Relaxed structures: P21/m ZrTe3(001) on P21/c HfO2(111)

2 cells of ZrTe3(001) on 1 of HfO2(111), with [110] along [1-10]; the film is strained by +4.3% and −0.7% in the plane and +0.1% along its normal. The learned potential PET-MAD placed the film on the substrate, for up to three pairs of terminations. DFT then relaxed up to 6 Å on each side of the interface, with the rest of the substrate held and the rest of the film rigid, and the same atoms of each slab alone.

The interface (28 Hf, 56 O, 24 Te and 8 Zr atoms), relaxed in r2SCAN+rVV10:
116
Lattice="7.2577 0 0 -3.0792 6.7073 0 0 0 51.2" pbc="T T F"
O 6.05 1.411 6.511
O 3.15 2.099 6.77
O -2.011 6.27 6.822
O 1.466 5.434 7.026
Hf 2.819 0.131 7.52
Hf 3.311 6.417 7.451
Hf 5.031 2.633 7.701
Hf 1.735 3.395 7.782
O 3.644 4.27 8.107
O -0.323 3.401 8.156
O 4.726 0.867 8.634
O 1.789 1.541 8.761
O -0.544 5.865 9.29
O 3.813 6.518 9.488
O 1.659 4.09 9.711
O 5.049 3.1 9.907
Hf -0.353 4.079 10.226
Hf 3.553 4.56 10.347
Hf 1.497 0.549 10.503
Hf 5.364 1.019 10.621
O -0.002 1.998 10.945
O 3.383 0.969 11.138
O -1.891 5.281 11.348
O 2.544 5.975 11.604
O 3.06 3.529 12.058
O 0.246 4.245 12.317
O 5.3 1.898 12.547
O 1.431 0.823 12.726
Hf 3.329 1.791 13.088
Hf -0.057 2.284 13.173
Hf 2.095 4.954 13.321
Hf -1.291 5.447 13.406
O 0.607 6.415 13.767
O 3.996 5.34 13.947
O 1.792 2.993 14.176
O -1.022 3.709 14.435
O -0.514 1.234 14.869
O 3.93 1.95 15.128
O -1.353 6.31 15.357
O 2.035 5.235 15.537
Hf 3.934 6.203 15.899
Hf 0.547 6.696 15.983
Hf 5.778 2.659 16.132
Hf 2.392 3.152 16.216
O 4.29 4.12 16.578
O 0.421 3.045 16.758
O 5.475 0.698 16.987
O 2.662 1.414 17.246
O 0.09 5.646 17.68
O -2.724 6.363 17.939
O 2.33 4.016 18.168
O 5.719 2.941 18.348
Hf 0.359 3.908 18.71
Hf 4.231 4.401 18.794
Hf 2.204 0.365 18.942
Hf 6.075 0.858 19.027
O 0.716 1.826 19.389
O 4.105 0.751 19.569
O -1.178 5.11 19.798
O 3.266 5.827 20.057
O 3.773 3.377 20.503
O 0.963 4.086 20.758
O 6.016 1.702 20.97
O 2.148 0.65 21.164
Hf 4.04 1.634 21.496
Hf 0.648 2.105 21.603
Hf 2.774 4.797 21.764
Hf -0.575 5.286 21.875
O 1.288 6.26 22.213
O 4.675 5.258 22.386
O 2.512 2.832 22.62
O -0.376 3.51 22.819
O 0.321 1.096 23.314
O 4.66 1.783 23.486
O -0.614 6.006 23.946
O 2.686 5.069 23.998
Hf -2.659 5.965 24.313
Hf 4.374 0 24.427
Hf -0.683 2.521 24.575
Hf 3.044 2.958 24.652
O 4.92 3.942 25.017
O 1.088 3.045 25.234
O 6.252 0.524 25.301
O 3.411 1.28 25.633
Te 1.124 0.682 27.947
Te 3.215 4.027 27.945
Te 0.853 5.558 27.871
Te 6.013 2.233 27.98
Zr 0.994 3.126 29.622
Zr 3.067 6.493 29.61
Te 3.561 1.458 30.687
Te -1.605 4.819 30.687
Te -0.061 1.453 31.838
Te 2.029 4.812 31.832
Zr 4.601 3.14 32.877
Zr -0.568 6.494 32.877
Te 4.745 0.712 34.568
Te 2.419 2.186 34.648
Te -0.424 4.066 34.568
Te 4.509 5.539 34.648
Te -0.112 1.522 37.981
Te 1.977 4.875 37.981
Te 4.81 2.969 38.073
Te -0.358 6.323 38.073
Zr 4.959 0.545 39.76
Zr -0.21 3.899 39.76
Te 2.364 2.24 40.816
Te 4.453 5.594 40.816
Te 6.003 2.227 41.94
Te 0.834 5.581 41.94
Zr 1.315 0.566 42.997
Zr 3.404 3.919 42.997
Te 3.543 1.499 44.703
Te -1.625 4.853 44.703
Te 1.22 2.959 44.751
Te 3.31 6.313 44.751

The strained slab of P21/m ZrTe3(001) alone (24 Te and 8 Zr atoms), relaxed in r2SCAN+rVV10:
32
Lattice="7.2577 0 0 -3.0792 6.7073 0 0 0 30.24" pbc="T T F"
Te 1.107 0.758 6.703
Te 6.017 2.216 6.723
Te 3.196 4.112 6.703
Te 0.848 5.569 6.723
Zr 0.985 3.159 8.426
Zr 3.074 6.513 8.426
Te 3.561 1.488 9.475
Te -1.608 4.841 9.475
Te -0.061 1.483 10.625
Te 2.029 4.836 10.625
Zr 4.6 3.167 11.67
Zr -0.568 6.52 11.67
Te 4.744 0.739 13.361
Te 2.419 2.212 13.441
Te -0.424 4.092 13.361
Te 4.508 5.566 13.441
Te -0.112 1.548 16.774
Te 1.977 4.902 16.774
Te 4.81 2.995 16.866
Te -0.358 6.349 16.866
Zr 4.958 0.572 18.553
Zr -0.21 3.925 18.553
Te 2.363 2.267 19.609
Te 4.453 5.62 19.609
Te 6.002 2.254 20.732
Te 0.834 5.607 20.732
Zr 1.314 0.592 21.79
Zr 3.403 3.946 21.79
Te 3.542 1.526 23.496
Te 1.22 2.985 23.544
Te -1.626 4.879 23.496
Te 3.309 6.339 23.544
